Relaxed structures: Pnma BeAl2O4(010) on Fm-3m LiI(110)

2 cells of BeAl2O4(010) on 3 of LiI(110), with [001] along [1-10]; the film is strained by −4.4% and −4.5% in the plane and +2.6% along its normal. The learned potential PET-MAD placed the film on the substrate, for up to three pairs of terminations. DFT then relaxed up to 6 Å on each side of the interface, with the rest of the substrate held and the rest of the film rigid, and the same atoms of each slab alone.

The interface (48 Al, 24 Be, 27 I, 27 Li and 96 O atoms), relaxed in r2SCAN+rVV10:
222
Lattice="4.2215 0 0 0 17.9104 0 0 0 50.4" pbc="T T F"
I 0.007 2.985 7.229
I 0.007 8.955 7.229
I 0.007 14.925 7.229
Li 0.002 0.009 7.657
Li 0.002 5.979 7.657
Li 0.002 11.95 7.657
Li 2.121 2.994 9.154
Li 2.121 8.965 9.154
Li 2.121 14.935 9.154
I 2.113 0.003 9.438
I 2.113 5.973 9.438
I 2.113 11.943 9.438
I 4.22 2.979 11.483
I 4.22 8.949 11.483
I 4.22 14.919 11.483
Li 0.001 0.003 11.57
Li 0.001 5.973 11.57
Li 0.001 11.944 11.57
I 2.111 0 13.568
Li 2.111 2.985 13.568
I 2.111 5.97 13.568
Li 2.111 8.955 13.568
I 2.111 11.94 13.568
Li 2.111 14.925 13.568
Li 0 0 15.678
I 0 2.985 15.678
Li 0 5.97 15.678
I 0 8.955 15.678
Li 0 11.94 15.678
I 0 14.925 15.678
I 2.111 0 17.789
Li 2.111 2.985 17.789
I 2.111 5.97 17.789
Li 2.111 8.955 17.789
I 2.111 11.94 17.789
Li 2.111 14.925 17.789
Li 4.216 12.122 19.597
I 0.005 3.047 19.716
Li 0.013 5.843 19.912
I 4.22 14.778 19.906
Li 4.107 17.589 20.04
I 4.218 9.199 20.132
Li 2.152 2.826 21.516
I 1.99 0.158 21.819
I 2.108 5.802 21.954
Li 2.108 8.471 21.976
I 4.027 12.246 23.555
I 0.016 2.961 23.772
I 0.059 8.431 24.279
Li 2.085 10.35 24.604
Li 2.257 0.956 24.68
Li 0.591 5.737 24.651
Li 0.548 14.641 24.694
I 2.635 16.119 24.984
O 2.378 2.052 26.239
O 2.383 11.057 26.227
Al 3.524 3.359 26.289
Al 3.535 12.354 26.274
O 0.284 4.975 26.372
O 0.333 13.873 26.393
Be 1.112 4.292 27.59
O 2.314 8.815 27.6
Be 1.118 13.242 27.611
O 0.388 2.821 27.667
O 2.615 4.323 27.652
O 0.272 7.331 27.659
Al 1.636 10.454 27.744
O 0.381 11.752 27.668
O 2.621 13.269 27.66
Al 3.592 14.848 27.732
O 0.299 16.307 27.705
O 2.333 17.799 27.674
Al 1.627 1.491 27.778
Al 3.619 5.865 27.842
Be 3.754 8.637 27.798
Be 3.761 17.583 27.868
O 0.351 0.517 28.934
Al 1.443 7.955 28.945
O 0.339 9.446 28.904
O 0.451 4.913 28.994
O 0.441 13.88 28.982
Al 1.454 16.898 28.969
Al 3.562 3.479 29.095
Al 3.557 12.45 29.08
O 2.478 2.052 29.241
O 2.523 6.474 29.178
O 2.478 10.99 29.231
O 2.534 15.427 29.174
O 2.519 8.593 30.445
Al 3.622 1.038 30.484
O 0.258 2.694 30.488
Be 1.76 2.681 30.52
O 2.5 4.133 30.491
Al 1.408 5.543 30.499
O 0.542 7.177 30.453
Be 3.253 7.161 30.472
Al 3.619 10.002 30.47
O 0.256 11.643 30.481
Be 1.758 11.635 30.511
O 2.494 13.08 30.489
Al 1.402 14.494 30.473
O 0.545 16.137 30.465
Be 3.256 16.099 30.468
O 2.524 17.549 30.458
O 2.477 2.028 31.783
O 2.548 6.506 31.782
O 2.477 10.983 31.783
O 2.548 15.461 31.782
Al 3.568 3.501 31.879
Al 1.457 7.978 31.88
Al 3.568 12.456 31.879
Al 1.457 16.933 31.88
O 0.366 0.496 31.976
O 0.438 4.973 31.976
O 0.366 9.452 31.976
O 0.438 13.928 31.976
Al 1.507 1.466 33.28
O 0.42 2.881 33.28
Be 1.157 4.334 33.279
O 2.661 4.303 33.28
Al 3.518 5.944 33.28
O 0.383 7.36 33.281
O 2.365 8.781 33.28
Be 3.868 8.812 33.279
Al 1.507 10.421 33.28
O 0.42 11.837 33.28
Be 1.157 13.289 33.279
O 2.661 13.258 33.28
Al 3.518 14.899 33.28
O 0.383 16.315 33.281
O 2.365 17.736 33.28
Be 3.868 17.767 33.279
O 0.366 0.496 34.583
O 0.438 4.973 34.583
O 0.366 9.451 34.583
O 0.438 13.928 34.583
Al 3.569 3.501 34.68
Al 1.457 7.979 34.68
Al 3.569 12.456 34.68
Al 1.457 16.934 34.68
O 2.476 2.028 34.777
O 2.549 6.506 34.778
O 2.476 10.983 34.777
O 2.549 15.462 34.778
Al 3.617 1.058 36.081
O 0.255 2.699 36.08
Be 1.758 2.667 36.081
O 2.495 4.12 36.08
Al 1.408 5.536 36.081
Be 3.268 7.145 36.08
O 0.55 7.177 36.081
O 2.53 8.598 36.081
Al 3.617 10.013 36.081
Be 1.758 11.623 36.081
O 0.255 11.654 36.08
O 2.495 13.075 36.08
Al 1.408 14.491 36.081
O 0.55 16.132 36.081
Be 3.268 16.101 36.08
O 2.53 17.553 36.081
O 2.477 2.028 37.384
O 2.548 6.506 37.384
O 2.477 10.983 37.384
O 2.548 15.461 37.384
Al 3.568 3.501 37.481
Al 1.457 7.978 37.481
Al 3.568 12.456 37.481
Al 1.457 16.933 37.481
O 0.366 0.496 37.578
O 0.438 4.973 37.578
O 0.366 9.452 37.578
O 0.438 13.928 37.578
Be 3.873 8.81 38.846
Be 3.873 17.765 38.846
Al 1.516 1.487 38.893
O 0.409 2.88 38.909
Be 1.145 4.315 38.884
O 2.657 4.294 38.902
Al 3.523 5.928 38.861
O 0.383 7.351 38.855
O 2.371 8.794 38.862
Al 1.516 10.442 38.893
O 0.409 11.835 38.909
O 2.657 13.249 38.902
Be 1.145 13.27 38.884
Al 3.523 14.883 38.861
O 0.383 16.307 38.855
O 2.371 17.75 38.862
O 0.371 0.484 40.132
O 0.371 9.439 40.132
O 0.422 4.983 40.182
Al 1.455 7.993 40.229
O 0.422 13.938 40.182
Al 1.455 16.948 40.229
O 2.559 6.553 40.342
O 2.559 15.509 40.342
O 2.458 2.028 40.446
Al 3.56 3.514 40.417
O 2.458 10.983 40.446
Al 3.56 12.469 40.417
Be 1.645 2.842 41.53
Al 1.521 5.608 41.526
Be 1.645 11.797 41.53
Al 1.521 14.563 41.526
O 0.49 7.136 41.617
O 0.49 16.091 41.617
Al 3.788 1.008 41.669
O 2.394 4.133 41.716
Be 3.216 7.189 41.745
O 2.508 8.674 41.651
Al 3.788 9.963 41.669
O 2.394 13.089 41.716
Be 3.216 16.145 41.745
O 2.508 17.629 41.651
O 0.214 2.649 41.773
O 0.214 11.604 41.773
Al 1.381 8.05 42.933
Al 1.381 17.005 42.933
O 2.371 6.565 42.964
O 2.371 15.52 42.964
O 0.29 0.359 43.187
O 0.29 9.314 43.187

The strained slab of Pnma BeAl2O4(010) alone (48 Al, 24 Be and 96 O atoms), relaxed in r2SCAN+rVV10:
168
Lattice="4.2215 0 0 0 17.9104 0 0 0 30.24" pbc="T T F"
O 2.396 2.18 6.608
O 2.395 11.135 6.608
O 0.268 4.915 6.827
O 0.268 13.87 6.827
Al 3.498 3.433 6.853
Al 3.498 12.388 6.853
Be 1.108 4.289 8.044
O 2.328 8.839 8.024
Be 1.108 13.244 8.044
O 2.328 17.794 8.024
Al 1.68 1.523 8.124
O 0.394 2.807 8.146
O 0.284 7.346 8.08
Al 1.68 10.478 8.124
O 0.394 11.762 8.146
O 0.284 16.301 8.08
O 2.603 4.343 8.177
O 2.603 13.298 8.177
Al 3.635 5.874 8.262
Be 3.761 8.64 8.256
Al 3.634 14.829 8.262
Be 3.761 17.595 8.256
O 0.347 0.496 9.348
O 0.347 9.451 9.348
O 0.45 4.927 9.45
Al 1.453 7.967 9.375
O 0.45 13.883 9.45
Al 1.453 16.922 9.375
Al 3.567 3.489 9.565
O 2.534 6.494 9.611
Al 3.567 12.444 9.564
O 2.534 15.45 9.611
O 2.483 2.04 9.663
O 2.483 10.995 9.663
Al 3.629 1.038 10.907
O 0.262 2.687 10.935
O 2.497 4.13 10.941
Al 1.413 5.551 10.936
O 0.547 7.186 10.893
Be 3.257 7.166 10.909
O 2.521 8.6 10.888
Al 3.629 9.993 10.907
O 0.262 11.643 10.935
O 2.497 13.085 10.941
Al 1.413 14.506 10.936
O 0.548 16.141 10.892
Be 3.258 16.121 10.909
O 2.521 17.555 10.887
Be 1.764 2.671 10.952
Be 1.764 11.626 10.952
O 2.479 2.03 12.224
O 2.55 6.509 12.223
O 2.479 10.986 12.224
O 2.55 15.464 12.223
Al 3.571 3.503 12.32
Al 1.459 7.981 12.321
Al 3.571 12.458 12.32
Al 1.459 16.936 12.321
O 0.369 0.499 12.417
O 0.44 4.975 12.417
O 0.369 9.454 12.417
O 0.44 13.93 12.417
Al 1.509 1.468 13.72
O 0.422 2.884 13.72
Be 1.159 4.337 13.72
O 2.663 4.305 13.72
Al 3.521 5.946 13.72
O 0.385 7.362 13.721
O 2.367 8.783 13.721
Be 3.87 8.814 13.72
Al 1.509 10.424 13.72
O 0.422 11.839 13.72
Be 1.159 13.292 13.72
O 2.663 13.26 13.72
Al 3.521 14.901 13.72
O 0.385 16.317 13.721
O 2.367 17.738 13.721
Be 3.87 17.769 13.72
O 0.368 0.498 15.023
O 0.44 4.975 15.024
O 0.368 9.454 15.023
O 0.44 13.93 15.024
Al 3.571 3.503 15.121
Al 1.459 7.981 15.121
Al 3.571 12.459 15.121
Al 1.459 16.936 15.121
O 2.479 2.03 15.218
O 2.551 6.509 15.218
O 2.479 10.985 15.218
O 2.551 15.464 15.218
Al 3.619 1.06 16.521
O 0.257 2.701 16.521
Be 1.761 2.67 16.521
O 2.498 4.122 16.521
Al 1.411 5.538 16.521
Be 3.27 7.148 16.521
O 0.552 7.179 16.521
O 2.533 8.6 16.521
Al 3.619 10.016 16.521
Be 1.761 11.625 16.521
O 0.257 11.656 16.521
O 2.498 13.077 16.521
Al 1.411 14.493 16.521
O 0.552 16.134 16.521
Be 3.27 16.103 16.521
O 2.533 17.555 16.521
O 2.479 2.03 17.825
O 2.55 6.509 17.824
O 2.479 10.986 17.825
O 2.55 15.464 17.824
Al 3.571 3.503 17.921
Al 1.459 7.981 17.922
Al 3.571 12.458 17.921
Al 1.459 16.936 17.922
O 0.369 0.499 18.018
O 0.44 4.975 18.018
O 0.369 9.454 18.018
O 0.44 13.93 18.018
Al 1.518 1.489 19.333
O 0.411 2.882 19.349
Be 1.148 4.317 19.325
O 2.659 4.296 19.343
Al 3.525 5.93 19.302
O 0.386 7.354 19.296
O 2.373 8.797 19.302
Be 3.875 8.812 19.286
Al 1.518 10.444 19.333
O 0.411 11.837 19.349
Be 1.148 13.272 19.325
O 2.659 13.252 19.343
Al 3.525 14.885 19.302
O 0.386 16.309 19.296
O 2.373 17.752 19.302
Be 3.875 17.767 19.286
O 0.373 0.486 20.572
O 0.424 4.985 20.622
O 0.373 9.441 20.572
O 0.424 13.941 20.622
Al 1.458 7.995 20.67
Al 1.458 16.95 20.67
O 2.562 6.556 20.783
O 2.562 15.511 20.783
O 2.46 2.03 20.887
Al 3.562 3.516 20.858
O 2.46 10.986 20.887
Al 3.562 12.471 20.858
Be 1.648 2.844 21.97
Al 1.523 5.61 21.967
Be 1.648 11.799 21.97
Al 1.523 14.565 21.967
Al 3.79 1.01 22.11
O 0.492 7.139 22.058
O 2.51 8.676 22.091
Al 3.79 9.966 22.11
O 0.492 16.094 22.058
O 2.51 17.631 22.091
O 0.216 2.651 22.213
O 2.396 4.136 22.157
Be 3.218 7.192 22.186
O 0.216 11.606 22.213
O 2.396 13.091 22.157
Be 3.218 16.147 22.186
O 2.374 6.567 23.405
Al 1.383 8.052 23.373
O 2.374 15.523 23.405
Al 1.383 17.007 23.373
O 0.292 0.361 23.627
O 0.292 9.317 23.627
